Relaxed structures from a DFT study of these cases:
- a 2-atom Au cluster on Ta(110)
- a single Au adatom on Ta(110)
- a 3-atom Au cluster on Ta(110)
- a 4-atom Au cluster on Ta(110)
- a 5-atom Au cluster on Ta(110)
- a 6-atom Au cluster on Ta(110)

They can include metastable forms and reference structures, such as a clean host or a free molecule. Learned potentials proposed many of the starting structures, and made any amorphous part.

A clean slab (Ta96), relaxed in r2SCAN+rVV10 with the first 48 atoms held:
96
Lattice="11.4114 -8.0691 0 7.6076 10.7588 0 0 0 25.5" pbc="T T F"
Ta 7.608 -5.379 2
Ta 10.46 -5.379 2
Ta 3.804 -2.69 2
Ta 6.657 -2.69 2
Ta 9.509 -2.69 2
Ta 12.362 -2.69 2
Ta 0 0 2
Ta 2.853 0 2
Ta 5.706 0 2
Ta 8.559 0 2
Ta 11.411 0 2
Ta 14.264 0 2
Ta 1.902 2.69 2
Ta 4.755 2.69 2
Ta 7.608 2.69 2
Ta 10.46 2.69 2
Ta 13.313 2.69 2
Ta 16.166 2.69 2
Ta 3.804 5.379 2
Ta 6.657 5.379 2
Ta 9.509 5.379 2
Ta 12.362 5.379 2
Ta 5.706 8.069 2
Ta 8.559 8.069 2
Ta 9.509 -6.724 4.329
Ta 5.706 -4.035 4.329
Ta 8.559 -4.035 4.329
Ta 11.411 -4.035 4.329
Ta 1.902 -1.345 4.329
Ta 4.755 -1.345 4.329
Ta 7.608 -1.345 4.329
Ta 10.46 -1.345 4.329
Ta 13.313 -1.345 4.329
Ta 0.951 1.345 4.329
Ta 3.804 1.345 4.329
Ta 6.657 1.345 4.329
Ta 9.509 1.345 4.329
Ta 12.362 1.345 4.329
Ta 15.215 1.345 4.329
Ta 2.853 4.035 4.329
Ta 5.706 4.035 4.329
Ta 8.559 4.035 4.329
Ta 11.411 4.035 4.329
Ta 14.264 4.035 4.329
Ta 4.755 6.724 4.329
Ta 7.608 6.724 4.329
Ta 10.46 6.724 4.329
Ta 6.657 9.414 4.329
Ta 7.608 -5.379 6.645
Ta 10.46 -5.379 6.645
Ta 3.804 -2.69 6.645
Ta 6.657 -2.69 6.645
Ta 9.509 -2.69 6.645
Ta 12.362 -2.69 6.645
Ta 0 0 6.645
Ta 2.853 0 6.645
Ta 5.706 0 6.645
Ta 8.559 0 6.645
Ta 11.411 0 6.645
Ta 14.264 0 6.645
Ta 1.902 2.69 6.645
Ta 4.755 2.69 6.645
Ta 7.608 2.69 6.645
Ta 10.46 2.69 6.645
Ta 13.313 2.69 6.645
Ta 16.166 2.69 6.645
Ta 3.804 5.379 6.645
Ta 6.657 5.379 6.645
Ta 9.509 5.379 6.645
Ta 12.362 5.379 6.645
Ta 5.706 8.069 6.645
Ta 8.559 8.069 6.645
Ta 9.509 -6.724 8.875
Ta 5.706 -4.035 8.875
Ta 8.559 -4.035 8.875
Ta 11.411 -4.035 8.875
Ta 1.902 -1.345 8.875
Ta 4.755 -1.345 8.875
Ta 7.608 -1.345 8.875
Ta 10.46 -1.345 8.875
Ta 13.313 -1.345 8.875
Ta 0.951 1.345 8.875
Ta 3.804 1.345 8.875
Ta 6.657 1.345 8.875
Ta 9.509 1.345 8.875
Ta 12.362 1.345 8.875
Ta 15.215 1.345 8.875
Ta 2.853 4.035 8.875
Ta 5.706 4.035 8.875
Ta 8.559 4.035 8.875
Ta 11.411 4.035 8.875
Ta 14.264 4.035 8.875
Ta 4.755 6.724 8.875
Ta 7.608 6.724 8.875
Ta 10.46 6.724 8.875
Ta 6.657 9.414 8.875

A slab (AuTa96), relaxed in r2SCAN+rVV10 with the first 48 atoms held:
97
Lattice="11.4114 -8.0691 0 7.6076 10.7588 0 0 0 25.5" pbc="T T F"
Ta 7.608 -5.379 2
Ta 10.46 -5.379 2
Ta 3.804 -2.69 2
Ta 6.657 -2.69 2
Ta 9.51 -2.69 2
Ta 12.362 -2.69 2
Ta 0 0 2
Ta 2.853 0 2
Ta 5.706 0 2
Ta 8.559 0 2
Ta 11.411 0 2
Ta 14.264 0 2
Ta 1.902 2.69 2
Ta 4.755 2.69 2
Ta 7.608 2.69 2
Ta 10.46 2.69 2
Ta 13.313 2.69 2
Ta 16.166 2.69 2
Ta 3.804 5.379 2
Ta 6.657 5.379 2
Ta 9.51 5.379 2
Ta 12.362 5.379 2
Ta 5.706 8.069 2
Ta 8.559 8.069 2
Ta 9.51 -6.724 4.329
Ta 5.706 -4.035 4.329
Ta 8.559 -4.035 4.329
Ta 11.411 -4.035 4.329
Ta 1.902 -1.345 4.329
Ta 4.755 -1.345 4.329
Ta 7.608 -1.345 4.329
Ta 10.46 -1.345 4.329
Ta 13.313 -1.345 4.329
Ta 0.951 1.345 4.329
Ta 3.804 1.345 4.329
Ta 6.657 1.345 4.329
Ta 9.51 1.345 4.329
Ta 12.362 1.345 4.329
Ta 15.215 1.345 4.329
Ta 2.853 4.035 4.329
Ta 5.706 4.035 4.329
Ta 8.559 4.035 4.329
Ta 11.411 4.035 4.329
Ta 14.264 4.035 4.329
Ta 4.755 6.724 4.329
Ta 7.608 6.724 4.329
Ta 10.46 6.724 4.329
Ta 6.657 9.414 4.329
Ta 7.609 -5.381 6.637
Ta 10.46 -5.379 6.637
Ta 3.802 -2.689 6.637
Ta 6.657 -2.69 6.637
Ta 9.511 -2.691 6.637
Ta 12.364 -2.683 6.647
Ta 2.853 0 6.637
Ta 5.705 0.001 6.637
Ta 8.544 -0.021 6.607
Ta 14.261 0.002 6.646
Ta 1.903 2.692 6.643
Ta 4.761 2.693 6.647
Ta 16.16 2.686 6.647
Ta 3.806 5.383 6.644
Ta 6.66 5.377 6.646
Ta 12.377 5.401 6.607
Ta 5.704 8.066 6.644
Ta 8.557 8.062 6.647
Ta 7.606 10.757 6.643
Ta 11.409 0.006 6.656
Ta 7.615 2.69 6.657
Ta 10.461 2.689 6.676
Ta 13.307 2.69 6.656
Ta 9.512 5.373 6.657
Ta 9.51 -6.72 8.87
Ta 5.709 -4.03 8.872
Ta 8.563 -4.038 8.869
Ta 11.408 -4.037 8.87
Ta 10.468 -1.36 8.885
Ta 1.904 -1.341 8.869
Ta 4.75 -1.341 8.868
Ta 7.604 -1.35 8.872
Ta 13.317 -1.33 8.881
Ta 9.441 1.249 8.887
Ta 0.951 1.345 8.874
Ta 3.801 1.342 8.869
Ta 6.642 1.347 8.885
Ta 15.203 1.337 8.881
Ta 12.333 1.366 8.93
Ta 2.853 4.034 8.867
Ta 5.719 4.044 8.881
Ta 8.59 4.013 8.931
Ta 14.281 4.032 8.885
Ta 11.479 4.131 8.887
Ta 4.755 6.724 8.877
Ta 7.604 6.709 8.881
Ta 10.454 6.738 8.885
Ta 6.658 9.414 8.867
Au 10.469 2.684 10.894

A clean slab (Ta96), relaxed in RPBE with the first 48 atoms held:
96
Lattice="11.5673 -8.1793 0 7.7115 10.9058 0 0 0 25.8483" pbc="T T F"
Ta 7.711 -5.453 2.027
Ta 10.603 -5.453 2.027
Ta 3.856 -2.727 2.027
Ta 6.748 -2.727 2.027
Ta 9.639 -2.727 2.027
Ta 12.531 -2.727 2.027
Ta 0 0 2.027
Ta 2.892 0 2.027
Ta 5.784 0 2.027
Ta 8.675 0 2.027
Ta 11.567 0 2.027
Ta 14.459 0 2.027
Ta 1.928 2.726 2.027
Ta 4.82 2.726 2.027
Ta 7.711 2.726 2.027
Ta 10.603 2.726 2.027
Ta 13.495 2.726 2.027
Ta 16.387 2.726 2.027
Ta 3.856 5.453 2.027
Ta 6.748 5.453 2.027
Ta 9.639 5.453 2.027
Ta 12.531 5.453 2.027
Ta 5.784 8.179 2.027
Ta 8.675 8.179 2.027
Ta 9.639 -6.816 4.389
Ta 5.784 -4.09 4.389
Ta 8.675 -4.09 4.389
Ta 11.567 -4.09 4.389
Ta 1.928 -1.363 4.389
Ta 4.82 -1.363 4.389
Ta 7.711 -1.363 4.389
Ta 10.603 -1.363 4.389
Ta 13.495 -1.363 4.389
Ta 0.964 1.363 4.389
Ta 3.856 1.363 4.389
Ta 6.748 1.363 4.389
Ta 9.639 1.363 4.389
Ta 12.531 1.363 4.389
Ta 15.423 1.363 4.389
Ta 2.892 4.09 4.389
Ta 5.784 4.09 4.389
Ta 8.675 4.09 4.389
Ta 11.567 4.09 4.389
Ta 14.459 4.09 4.389
Ta 4.82 6.816 4.389
Ta 7.712 6.816 4.389
Ta 10.603 6.816 4.389
Ta 6.748 9.542 4.389
Ta 7.711 -5.453 6.737
Ta 10.603 -5.453 6.737
Ta 3.856 -2.727 6.737
Ta 6.748 -2.727 6.737
Ta 9.639 -2.727 6.737
Ta 12.531 -2.727 6.737
Ta 0 0 6.737
Ta 2.892 0 6.737
Ta 5.784 0 6.737
Ta 8.675 0 6.737
Ta 11.567 0 6.737
Ta 14.459 0 6.737
Ta 1.928 2.726 6.737
Ta 4.82 2.726 6.737
Ta 7.711 2.726 6.737
Ta 10.603 2.726 6.737
Ta 13.495 2.726 6.737
Ta 16.387 2.726 6.737
Ta 3.856 5.453 6.737
Ta 6.748 5.453 6.737
Ta 9.639 5.453 6.737
Ta 12.531 5.453 6.737
Ta 5.784 8.179 6.737
Ta 8.675 8.179 6.737
Ta 9.639 -6.816 8.987
Ta 5.784 -4.09 8.987
Ta 8.675 -4.09 8.987
Ta 11.567 -4.09 8.987
Ta 1.928 -1.363 8.987
Ta 4.82 -1.363 8.987
Ta 7.711 -1.363 8.987
Ta 10.603 -1.363 8.987
Ta 13.495 -1.363 8.987
Ta 0.964 1.363 8.987
Ta 3.856 1.363 8.987
Ta 6.748 1.363 8.987
Ta 9.639 1.363 8.987
Ta 12.531 1.363 8.987
Ta 15.423 1.363 8.987
Ta 2.892 4.09 8.987
Ta 5.784 4.09 8.987
Ta 8.675 4.09 8.987
Ta 11.567 4.09 8.987
Ta 14.459 4.09 8.987
Ta 4.82 6.816 8.987
Ta 7.712 6.816 8.987
Ta 10.603 6.816 8.987
Ta 6.748 9.542 8.987

A slab (AuTa96), relaxed in RPBE with the first 48 atoms held:
97
Lattice="11.5673 -8.1793 0 7.7115 10.9058 0 0 0 25.8483" pbc="T T F"
Ta 7.712 -5.453 2.027
Ta 10.603 -5.452 2.027
Ta 3.856 -2.727 2.027
Ta 6.748 -2.727 2.027
Ta 9.64 -2.727 2.027
Ta 12.531 -2.727 2.027
Ta 0 0 2.027
Ta 2.892 0 2.027
Ta 5.784 0 2.027
Ta 8.676 0 2.027
Ta 11.567 0 2.027
Ta 14.459 0 2.027
Ta 1.928 2.727 2.027
Ta 4.82 2.727 2.027
Ta 7.712 2.727 2.027
Ta 10.603 2.727 2.027
Ta 13.495 2.727 2.027
Ta 16.387 2.727 2.027
Ta 3.856 5.452 2.027
Ta 6.748 5.452 2.027
Ta 9.64 5.452 2.027
Ta 12.531 5.452 2.027
Ta 5.784 8.179 2.027
Ta 8.676 8.179 2.027
Ta 9.64 -6.816 4.388
Ta 5.784 -4.09 4.388
Ta 8.676 -4.09 4.388
Ta 11.567 -4.09 4.388
Ta 1.928 -1.363 4.388
Ta 4.82 -1.363 4.388
Ta 7.712 -1.363 4.388
Ta 10.603 -1.363 4.388
Ta 13.495 -1.363 4.388
Ta 0.964 1.363 4.388
Ta 3.856 1.363 4.388
Ta 6.748 1.363 4.388
Ta 9.64 1.363 4.388
Ta 12.531 1.363 4.388
Ta 15.423 1.363 4.388
Ta 2.892 4.09 4.388
Ta 5.784 4.09 4.388
Ta 8.676 4.09 4.388
Ta 11.567 4.09 4.388
Ta 14.459 4.09 4.388
Ta 4.82 6.816 4.388
Ta 7.712 6.816 4.388
Ta 10.603 6.816 4.388
Ta 6.748 9.542 4.388
Ta 7.713 -5.454 6.73
Ta 10.604 -5.453 6.73
Ta 3.855 -2.726 6.73
Ta 6.748 -2.726 6.73
Ta 9.641 -2.727 6.73
Ta 12.532 -2.72 6.739
Ta 2.892 0 6.73
Ta 5.783 0.001 6.73
Ta 8.662 -0.02 6.702
Ta 11.565 0.007 6.749
Ta 14.455 0.003 6.738
Ta 1.929 2.728 6.736
Ta 4.826 2.729 6.739
Ta 7.719 2.726 6.75
Ta 13.488 2.727 6.749
Ta 16.381 2.724 6.739
Ta 9.642 5.446 6.75
Ta 3.858 5.455 6.737
Ta 6.751 5.45 6.738
Ta 12.545 5.473 6.702
Ta 5.782 8.177 6.737
Ta 8.675 8.173 6.74
Ta 7.711 10.904 6.736
Ta 10.603 2.726 6.769
Ta 9.642 -6.813 8.983
Ta 5.785 -4.088 8.984
Ta 8.68 -4.093 8.982
Ta 11.565 -4.093 8.983
Ta 1.93 -1.359 8.984
Ta 4.816 -1.36 8.982
Ta 7.71 -1.365 8.984
Ta 10.608 -1.375 8.996
Ta 13.498 -1.348 8.991
Ta 9.577 1.275 9.01
Ta 0.964 1.363 8.988
Ta 3.853 1.36 8.984
Ta 6.735 1.364 8.996
Ta 12.504 1.382 9.044
Ta 15.409 1.355 8.991
Ta 2.892 4.089 8.982
Ta 5.797 4.098 8.991
Ta 8.703 4.07 9.044
Ta 14.472 4.089 8.996
Ta 11.629 4.178 9.01
Ta 4.82 6.816 8.989
Ta 7.709 6.801 8.991
Ta 10.599 6.828 8.996
Ta 6.748 9.543 8.982
Au 10.606 2.725 11.083

A clean slab (Ta96), relaxed in PBEsol with the first 48 atoms held:
96
Lattice="11.3674 -8.038 0 7.5783 10.7173 0 0 0 25.4016" pbc="T T F"
Ta 7.578 -5.359 1.992
Ta 10.42 -5.359 1.992
Ta 3.789 -2.679 1.992
Ta 6.631 -2.679 1.992
Ta 9.473 -2.679 1.992
Ta 12.315 -2.679 1.992
Ta 0 0 1.992
Ta 2.842 0 1.992
Ta 5.684 0 1.992
Ta 8.526 0 1.992
Ta 11.367 0 1.992
Ta 14.209 0 1.992
Ta 1.895 2.679 1.992
Ta 4.736 2.679 1.992
Ta 7.578 2.679 1.992
Ta 10.42 2.679 1.992
Ta 13.262 2.679 1.992
Ta 16.104 2.679 1.992
Ta 3.789 5.359 1.992
Ta 6.631 5.359 1.992
Ta 9.473 5.359 1.992
Ta 12.315 5.359 1.992
Ta 5.684 8.038 1.992
Ta 8.525 8.038 1.992
Ta 9.473 -6.698 4.313
Ta 5.684 -4.019 4.313
Ta 8.526 -4.019 4.313
Ta 11.367 -4.019 4.313
Ta 1.895 -1.34 4.313
Ta 4.736 -1.34 4.313
Ta 7.578 -1.34 4.313
Ta 10.42 -1.34 4.313
Ta 13.262 -1.34 4.313
Ta 0.947 1.34 4.313
Ta 3.789 1.34 4.313
Ta 6.631 1.34 4.313
Ta 9.473 1.34 4.313
Ta 12.315 1.34 4.313
Ta 15.156 1.34 4.313
Ta 2.842 4.019 4.313
Ta 5.684 4.019 4.313
Ta 8.525 4.019 4.313
Ta 11.367 4.019 4.313
Ta 14.209 4.019 4.313
Ta 4.736 6.698 4.313
Ta 7.578 6.698 4.313
Ta 10.42 6.698 4.313
Ta 6.631 9.378 4.313
Ta 7.578 -5.359 6.618
Ta 10.42 -5.359 6.618
Ta 3.789 -2.679 6.618
Ta 6.631 -2.679 6.618
Ta 9.473 -2.679 6.618
Ta 12.315 -2.679 6.618
Ta 0 0 6.618
Ta 2.842 0 6.618
Ta 5.684 0 6.618
Ta 8.526 0 6.618
Ta 11.367 0 6.618
Ta 14.209 0 6.618
Ta 1.895 2.679 6.618
Ta 4.736 2.679 6.618
Ta 7.578 2.679 6.618
Ta 10.42 2.679 6.618
Ta 13.262 2.679 6.618
Ta 16.104 2.679 6.618
Ta 3.789 5.359 6.618
Ta 6.631 5.359 6.618
Ta 9.473 5.359 6.618
Ta 12.315 5.359 6.618
Ta 5.684 8.038 6.618
Ta 8.525 8.038 6.618
Ta 9.473 -6.698 8.838
Ta 5.684 -4.019 8.838
Ta 8.526 -4.019 8.838
Ta 11.367 -4.019 8.838
Ta 1.895 -1.34 8.838
Ta 4.736 -1.34 8.838
Ta 7.578 -1.34 8.838
Ta 10.42 -1.34 8.838
Ta 13.262 -1.34 8.838
Ta 0.947 1.34 8.838
Ta 3.789 1.34 8.838
Ta 6.631 1.34 8.838
Ta 9.473 1.34 8.838
Ta 12.315 1.34 8.838
Ta 15.156 1.34 8.838
Ta 2.842 4.019 8.838
Ta 5.684 4.019 8.838
Ta 8.525 4.019 8.838
Ta 11.367 4.019 8.838
Ta 14.209 4.019 8.838
Ta 4.736 6.698 8.838
Ta 7.578 6.698 8.838
Ta 10.42 6.698 8.838
Ta 6.631 9.378 8.838

A slab (AuTa96), relaxed in PBEsol with the first 48 atoms held:
97
Lattice="11.3674 -8.038 0 7.5783 10.7173 0 0 0 25.4016" pbc="T T F"
Ta 7.579 -5.358 1.992
Ta 10.42 -5.358 1.992
Ta 3.789 -2.68 1.992
Ta 6.631 -2.68 1.992
Ta 9.473 -2.68 1.992
Ta 12.314 -2.68 1.992
Ta 0 0 1.992
Ta 2.842 0 1.992
Ta 5.684 0 1.992
Ta 8.526 0 1.992
Ta 11.367 0 1.992
Ta 14.209 0 1.992
Ta 1.895 2.68 1.992
Ta 4.737 2.68 1.992
Ta 7.579 2.68 1.992
Ta 10.42 2.68 1.992
Ta 13.262 2.68 1.992
Ta 16.104 2.68 1.992
Ta 3.789 5.358 1.992
Ta 6.631 5.358 1.992
Ta 9.473 5.358 1.992
Ta 12.314 5.358 1.992
Ta 5.684 8.038 1.992
Ta 8.526 8.038 1.992
Ta 9.473 -6.698 4.312
Ta 5.684 -4.019 4.312
Ta 8.526 -4.019 4.312
Ta 11.367 -4.019 4.312
Ta 1.895 -1.34 4.312
Ta 4.737 -1.34 4.312
Ta 7.579 -1.34 4.312
Ta 10.42 -1.34 4.312
Ta 13.262 -1.34 4.312
Ta 0.947 1.34 4.312
Ta 3.789 1.34 4.312
Ta 6.631 1.34 4.312
Ta 9.473 1.34 4.312
Ta 12.314 1.34 4.312
Ta 15.156 1.34 4.312
Ta 2.842 4.019 4.312
Ta 5.684 4.019 4.312
Ta 8.526 4.019 4.312
Ta 11.367 4.019 4.312
Ta 14.209 4.019 4.312
Ta 4.737 6.698 4.312
Ta 7.579 6.698 4.312
Ta 10.42 6.698 4.312
Ta 6.631 9.378 4.312
Ta 7.58 -5.36 6.61
Ta 10.42 -5.359 6.61
Ta 3.788 -2.679 6.61
Ta 6.631 -2.679 6.61
Ta 9.474 -2.68 6.61
Ta 12.316 -2.673 6.62
Ta 2.841 0 6.61
Ta 5.683 0.001 6.61
Ta 8.511 -0.021 6.58
Ta 11.366 0.006 6.629
Ta 14.206 0.002 6.619
Ta 1.896 2.681 6.616
Ta 4.742 2.683 6.62
Ta 7.585 2.679 6.63
Ta 10.42 2.679 6.649
Ta 13.256 2.679 6.629
Ta 16.098 2.676 6.62
Ta 3.791 5.362 6.617
Ta 6.635 5.356 6.619
Ta 9.475 5.352 6.63
Ta 12.33 5.38 6.58
Ta 5.682 8.035 6.617
Ta 8.524 8.031 6.62
Ta 7.577 10.716 6.616
Ta 9.474 -6.694 8.833
Ta 5.687 -4.014 8.835
Ta 8.53 -4.022 8.832
Ta 11.364 -4.021 8.833
Ta 10.428 -1.354 8.848
Ta 1.897 -1.336 8.833
Ta 4.732 -1.336 8.831
Ta 7.575 -1.344 8.835
Ta 13.266 -1.325 8.844
Ta 0.947 1.34 8.838
Ta 3.786 1.336 8.833
Ta 6.617 1.341 8.848
Ta 15.144 1.331 8.844
Ta 2.842 4.018 8.83
Ta 5.697 4.028 8.844
Ta 14.226 4.017 8.848
Ta 4.737 6.698 8.84
Ta 7.574 6.683 8.844
Ta 10.414 6.711 8.848
Ta 6.632 9.377 8.83
Ta 9.405 1.244 8.851
Ta 12.285 1.361 8.893
Ta 8.557 3.997 8.894
Ta 11.435 4.115 8.851
Au 10.429 2.673 10.85

A slab (Au2Ta96), relaxed in r2SCAN+rVV10 with the first 48 atoms held:
98
Lattice="11.4114 -8.0691 0 7.6076 10.7588 0 0 0 25.5" pbc="T T F"
Ta 7.608 -5.379 2
Ta 10.46 -5.379 2
Ta 3.804 -2.69 2
Ta 6.657 -2.69 2
Ta 9.51 -2.69 2
Ta 12.362 -2.69 2
Ta 0 0 2
Ta 2.853 0 2
Ta 5.706 0 2
Ta 8.559 0 2
Ta 11.411 0 2
Ta 14.264 0 2
Ta 1.902 2.69 2
Ta 4.755 2.69 2
Ta 7.608 2.69 2
Ta 10.46 2.69 2
Ta 13.313 2.69 2
Ta 16.166 2.69 2
Ta 3.804 5.379 2
Ta 6.657 5.379 2
Ta 9.51 5.379 2
Ta 12.362 5.379 2
Ta 5.706 8.069 2
Ta 8.559 8.069 2
Ta 9.51 -6.724 4.329
Ta 5.706 -4.035 4.329
Ta 8.559 -4.035 4.329
Ta 11.411 -4.035 4.329
Ta 1.902 -1.345 4.329
Ta 4.755 -1.345 4.329
Ta 7.608 -1.345 4.329
Ta 10.46 -1.345 4.329
Ta 13.313 -1.345 4.329
Ta 0.951 1.345 4.329
Ta 3.804 1.345 4.329
Ta 6.657 1.345 4.329
Ta 9.51 1.345 4.329
Ta 12.362 1.345 4.329
Ta 15.215 1.345 4.329
Ta 2.853 4.035 4.329
Ta 5.706 4.035 4.329
Ta 8.559 4.035 4.329
Ta 11.411 4.035 4.329
Ta 14.264 4.035 4.329
Ta 4.755 6.724 4.329
Ta 7.608 6.724 4.329
Ta 10.46 6.724 4.329
Ta 6.657 9.414 4.329
Ta 10.463 -5.384 6.631
Ta 3.801 -2.685 6.631
Ta 6.656 -2.687 6.631
Ta 9.496 -2.716 6.602
Ta 2.855 0.002 6.638
Ta 5.711 0.005 6.642
Ta 8.552 -0.019 6.625
Ta 17.109 -0.006 6.65
Ta 1.906 2.696 6.649
Ta 4.763 2.696 6.65
Ta 13.32 2.709 6.625
Ta 16.161 2.684 6.642
Ta 12.376 5.405 6.602
Ta 15.216 5.377 6.631
Ta 8.554 8.063 6.649
Ta 7.606 10.757 6.638
Ta 12.363 -2.681 6.663
Ta 15.214 -2.686 6.65
Ta 11.411 0.008 6.689
Ta 14.258 0.001 6.657
Ta 7.614 2.689 6.657
Ta 10.461 2.682 6.689
Ta 6.658 5.375 6.65
Ta 9.509 5.371 6.663
Ta 9.514 -6.725 8.868
Ta 11.419 -4.066 8.884
Ta 5.704 -4.021 8.868
Ta 8.561 -4.048 8.868
Ta 10.403 -1.461 8.887
Ta 16.154 -1.355 8.888
Ta 1.903 -1.343 8.874
Ta 4.751 -1.344 8.868
Ta 7.593 -1.349 8.882
Ta 13.293 -1.311 8.941
Ta 9.466 1.228 8.935
Ta 0.95 1.343 8.874
Ta 3.805 1.337 8.866
Ta 15.215 1.331 8.893
Ta 6.657 1.359 8.893
Ta 18.067 1.353 8.866
Ta 12.406 1.462 8.935
Ta 2.858 4.044 8.882
Ta 5.718 4.045 8.889
Ta 8.579 4.001 8.941
Ta 14.278 4.038 8.882
Ta 11.469 4.151 8.887
Ta 7.602 6.715 8.882
Ta 10.453 6.756 8.884
Au 11.46 -0.084 10.922
Au 10.41 2.775 10.922

A slab (Au2Ta96), relaxed in r2SCAN+rVV10 with the first 48 atoms held:
98
Lattice="11.4114 -8.0691 0 7.6076 10.7588 0 0 0 25.5" pbc="T T F"
Ta 7.608 -5.379 2
Ta 10.46 -5.379 2
Ta 3.804 -2.69 2
Ta 6.657 -2.69 2
Ta 9.51 -2.69 2
Ta 12.362 -2.69 2
Ta 0 0 2
Ta 2.853 0 2
Ta 5.706 0 2
Ta 8.559 0 2
Ta 11.411 0 2
Ta 14.264 0 2
Ta 1.902 2.69 2
Ta 4.755 2.69 2
Ta 7.608 2.69 2
Ta 10.46 2.69 2
Ta 13.313 2.69 2
Ta 16.166 2.69 2
Ta 3.804 5.379 2
Ta 6.657 5.379 2
Ta 9.51 5.379 2
Ta 12.362 5.379 2
Ta 5.706 8.069 2
Ta 8.559 8.069 2
Ta 9.51 -6.724 4.329
Ta 5.706 -4.035 4.329
Ta 8.559 -4.035 4.329
Ta 11.411 -4.035 4.329
Ta 1.902 -1.345 4.329
Ta 4.755 -1.345 4.329
Ta 7.608 -1.345 4.329
Ta 10.46 -1.345 4.329
Ta 13.313 -1.345 4.329
Ta 0.951 1.345 4.329
Ta 3.804 1.345 4.329
Ta 6.657 1.345 4.329
Ta 9.51 1.345 4.329
Ta 12.362 1.345 4.329
Ta 15.215 1.345 4.329
Ta 2.853 4.035 4.329
Ta 5.706 4.035 4.329
Ta 8.559 4.035 4.329
Ta 11.411 4.035 4.329
Ta 14.264 4.035 4.329
Ta 4.755 6.724 4.329
Ta 7.608 6.724 4.329
Ta 10.46 6.724 4.329
Ta 6.657 9.414 4.329
Ta 11.413 -8.064 6.644
Ta 10.46 -5.379 6.649
Ta 3.808 -2.687 6.643
Ta 6.658 -2.69 6.649
Ta 9.489 -2.718 6.641
Ta 2.855 0.003 6.645
Ta 11.431 0.029 6.641
Ta 14.263 0.001 6.649
Ta 17.113 -0.003 6.643
Ta 4.755 2.69 6.647
Ta 10.461 2.689 6.649
Ta 13.328 2.711 6.604
Ta 16.17 2.687 6.632
Ta 6.654 5.377 6.646
Ta 9.508 5.374 6.644
Ta 12.358 5.383 6.632
Ta 15.2 5.358 6.604
Ta 8.559 8.069 6.645
Ta 13.312 -5.371 6.651
Ta 12.353 -2.683 6.671
Ta 15.207 -2.691 6.651
Ta 5.714 0.001 6.651
Ta 8.568 -0.007 6.671
Ta 7.609 2.682 6.651
Ta 12.366 -6.711 8.883
Ta 8.481 -4.142 8.887
Ta 11.385 -4.034 8.937
Ta 14.253 -4.026 8.89
Ta 7.619 -1.372 8.936
Ta 16.153 -1.352 8.882
Ta 4.768 -1.337 8.881
Ta 10.46 -1.344 8.88
Ta 13.302 -1.318 8.935
Ta 3.803 1.342 8.87
Ta 6.668 1.336 8.889
Ta 9.536 1.345 8.937
Ta 15.24 1.338 8.883
Ta 12.44 1.453 8.887
Ta 5.707 4.037 8.87
Ta 8.555 4.021 8.883
Ta 14.264 4.034 8.878
Ta 17.13 4.013 8.883
Ta 11.398 4.055 8.882
Ta 7.609 6.726 8.872
Ta 10.46 6.725 8.872
Ta 13.289 6.73 8.883
Ta 6.657 9.414 8.872
Ta 9.509 9.413 8.872
Au 9.519 -2.747 10.927
Au 11.406 0.054 10.928

A slab (Au2Ta96), relaxed in RPBE with the first 48 atoms held:
98
Lattice="11.5673 -8.1793 0 7.7115 10.9058 0 0 0 25.8483" pbc="T T F"
Ta 7.712 -5.453 2.027
Ta 10.603 -5.452 2.027
Ta 3.856 -2.727 2.027
Ta 6.748 -2.727 2.027
Ta 9.64 -2.727 2.027
Ta 12.531 -2.727 2.027
Ta 0 0 2.027
Ta 2.892 0 2.027
Ta 5.784 0 2.027
Ta 8.676 0 2.027
Ta 11.567 0 2.027
Ta 14.459 0 2.027
Ta 1.928 2.727 2.027
Ta 4.82 2.727 2.027
Ta 7.712 2.727 2.027
Ta 10.603 2.727 2.027
Ta 13.495 2.727 2.027
Ta 16.387 2.727 2.027
Ta 3.856 5.452 2.027
Ta 6.748 5.452 2.027
Ta 9.64 5.452 2.027
Ta 12.531 5.452 2.027
Ta 5.784 8.179 2.027
Ta 8.676 8.179 2.027
Ta 9.64 -6.816 4.388
Ta 5.784 -4.09 4.388
Ta 8.676 -4.09 4.388
Ta 11.567 -4.09 4.388
Ta 1.928 -1.363 4.388
Ta 4.82 -1.363 4.388
Ta 7.712 -1.363 4.388
Ta 10.603 -1.363 4.388
Ta 13.495 -1.363 4.388
Ta 0.964 1.363 4.388
Ta 3.856 1.363 4.388
Ta 6.748 1.363 4.388
Ta 9.64 1.363 4.388
Ta 12.531 1.363 4.388
Ta 15.423 1.363 4.388
Ta 2.892 4.09 4.388
Ta 5.784 4.09 4.388
Ta 8.676 4.09 4.388
Ta 11.567 4.09 4.388
Ta 14.459 4.09 4.388
Ta 4.82 6.816 4.388
Ta 7.712 6.816 4.388
Ta 10.603 6.816 4.388
Ta 6.748 9.542 4.388
Ta 10.605 -5.458 6.723
Ta 3.854 -2.722 6.723
Ta 6.747 -2.724 6.724
Ta 9.628 -2.75 6.695
Ta 15.421 -2.723 6.741
Ta 2.894 0.001 6.73
Ta 5.79 0.004 6.734
Ta 8.674 -0.017 6.72
Ta 14.452 0.001 6.747
Ta 17.343 -0.004 6.741
Ta 1.931 2.732 6.739
Ta 4.828 2.731 6.741
Ta 7.719 2.725 6.747
Ta 13.497 2.744 6.72
Ta 16.381 2.723 6.734
Ta 6.75 5.45 6.741
Ta 12.543 5.476 6.695
Ta 15.423 5.451 6.724
Ta 8.672 8.174 6.739
Ta 7.71 10.905 6.73
Ta 12.531 -2.718 6.752
Ta 11.567 0.008 6.782
Ta 10.603 2.718 6.782
Ta 9.64 5.445 6.752
Ta 9.644 -6.815 8.98
Ta 5.78 -4.083 8.978
Ta 8.68 -4.096 8.978
Ta 11.573 -4.121 8.993
Ta 10.551 -1.467 9.006
Ta 1.929 -1.361 8.985
Ta 4.815 -1.364 8.98
Ta 7.703 -1.364 8.991
Ta 16.375 -1.371 8.995
Ta 13.484 -1.337 9.046
Ta 0.963 1.36 8.985
Ta 3.857 1.355 8.978
Ta 6.752 1.372 9
Ta 15.419 1.354 9
Ta 18.314 1.371 8.978
Ta 2.896 4.098 8.991
Ta 5.796 4.097 8.995
Ta 8.687 4.064 9.046
Ta 14.468 4.091 8.991
Ta 11.62 4.193 9.006
Ta 7.707 6.808 8.991
Ta 10.598 6.847 8.993
Ta 9.603 1.259 9.06
Ta 12.568 1.467 9.06
Au 11.702 -0.156 11.107
Au 10.467 2.883 11.108
